Relaxed structures: Fm-3m Au(100) on Fm-3m VN(100)

5 cells of Au(100) on 5 of VN(100), with [03-1] along [01-3]; the film is strained by −0.3% and −0.3% in the plane and +0.5% along its normal. The learned potential PET-MAD placed the film on the substrate, for up to three pairs of terminations. DFT then relaxed up to 6 Å on each side of the interface, with the rest of the substrate held and the rest of the film rigid, and the same atoms of each slab alone.

The interface (Au30N30V30), relaxed in r2SCAN+rVV10:
90
Lattice="2.8987 5.7975 0 -5.7975 2.8987 0 0 0 38.4" pbc="T T F"
N -5.793 2.902 7.566
N -2.894 2.902 7.566
N 0.005 2.902 7.566
N -2.894 5.801 7.566
N 0.005 5.801 7.566
V -1.449 1.45 7.815
V -4.348 4.349 7.815
V -1.449 4.349 7.815
V 1.45 4.349 7.815
V -1.449 7.248 7.815
V -2.897 2.895 9.616
V 0.002 2.895 9.616
V -2.897 5.794 9.616
V 0.002 5.794 9.616
V -2.897 8.693 9.616
N -1.445 1.447 9.727
N -4.344 4.346 9.727
N -1.445 4.346 9.727
N 1.453 4.346 9.727
N -1.445 7.245 9.727
N 0 0 11.762
V -1.449 1.449 11.762
N -2.899 2.899 11.762
N 0 2.899 11.762
V -4.348 4.348 11.762
V -1.449 4.348 11.762
V 1.449 4.348 11.762
N -2.899 5.798 11.762
N 0 5.798 11.762
V -1.449 7.247 11.762
V 0.004 0.105 13.721
V -2.889 2.745 13.727
V 0.118 2.913 13.739
V -0.026 5.87 13.746
N -1.409 1.476 13.821
N -4.306 4.305 13.845
N -1.441 4.332 13.783
N 1.458 4.399 13.825
V -2.978 5.758 13.756
N -1.511 7.234 13.807
N -2.87 2.843 15.836
N -0.072 5.788 15.836
N -5.763 2.935 15.861
N 0.022 2.891 15.868
V -1.523 4.323 15.896
N -2.9 5.851 15.855
V -1.456 1.314 15.972
V -4.234 4.352 15.988
V 1.43 4.436 15.951
V -1.49 7.317 15.969
V 0.112 2.941 17.828
V -2.956 2.988 17.84
V -2.863 5.734 17.829
V -0.006 5.78 17.822
N -1.444 1.459 17.915
N -1.451 4.319 17.911
V 2.788 5.696 17.869
N -4.383 4.33 18.039
N 1.466 4.319 17.974
N -1.441 7.25 17.966
Au -2.461 2.41 20.519
Au -0.151 4.135 20.499
Au -4.199 4.722 20.467
Au -1.873 6.447 20.476
Au 2.193 5.86 20.551
Au -0.419 2.108 22.561
Au -4.481 2.682 22.566
Au 1.889 3.817 22.555
Au -2.179 4.434 22.555
Au 0.145 6.159 22.559
Au -2.445 2.389 24.608
Au -0.143 4.131 24.612
Au -4.196 4.701 24.628
Au 2.174 5.859 24.604
Au -1.88 6.456 24.617
Au -0.429 2.095 26.673
Au -4.487 2.675 26.673
Au 1.89 3.834 26.673
Au -2.168 4.414 26.673
Au 0.151 6.154 26.673
Au -2.465 2.375 28.752
Au -0.146 4.115 28.752
Au -4.204 4.694 28.752
Au 2.173 5.854 28.752
Au -1.885 6.434 28.752
Au -0.435 2.086 30.801
Au -4.494 2.665 30.801
Au 1.884 3.825 30.801
Au -2.175 4.405 30.801
Au 0.144 6.144 30.801

The strained slab of Fm-3m Au(100) alone (Au30), relaxed in r2SCAN+rVV10:
30
Lattice="2.8987 5.7975 0 -5.7975 2.8987 0 0 0 24" pbc="T T F"
Au -2.375 2.152 6.904
Au -0.056 3.892 6.904
Au -4.114 4.471 6.904
Au 2.263 5.631 6.904
Au -1.796 6.211 6.904
Au -0.346 1.863 8.926
Au -4.405 2.442 8.926
Au -2.086 4.182 8.926
Au 0.233 5.921 8.926
Au -3.825 6.501 8.926
Au -2.375 2.153 10.98
Au -0.056 3.892 10.98
Au -4.115 4.472 10.98
Au 2.263 5.631 10.98
Au -1.796 6.211 10.98
Au -0.346 1.863 13.035
Au -4.404 2.442 13.035
Au -2.085 4.182 13.035
Au 0.234 5.921 13.035
Au -3.824 6.501 13.035
Au -2.382 2.143 15.114
Au -0.063 3.882 15.114
Au -4.121 4.462 15.114
Au 2.256 5.621 15.114
Au -1.802 6.201 15.114
Au -0.352 1.853 17.163
Au -4.41 2.433 17.163
Au -2.091 4.172 17.163
Au 0.228 5.911 17.163
Au -3.831 6.491 17.163
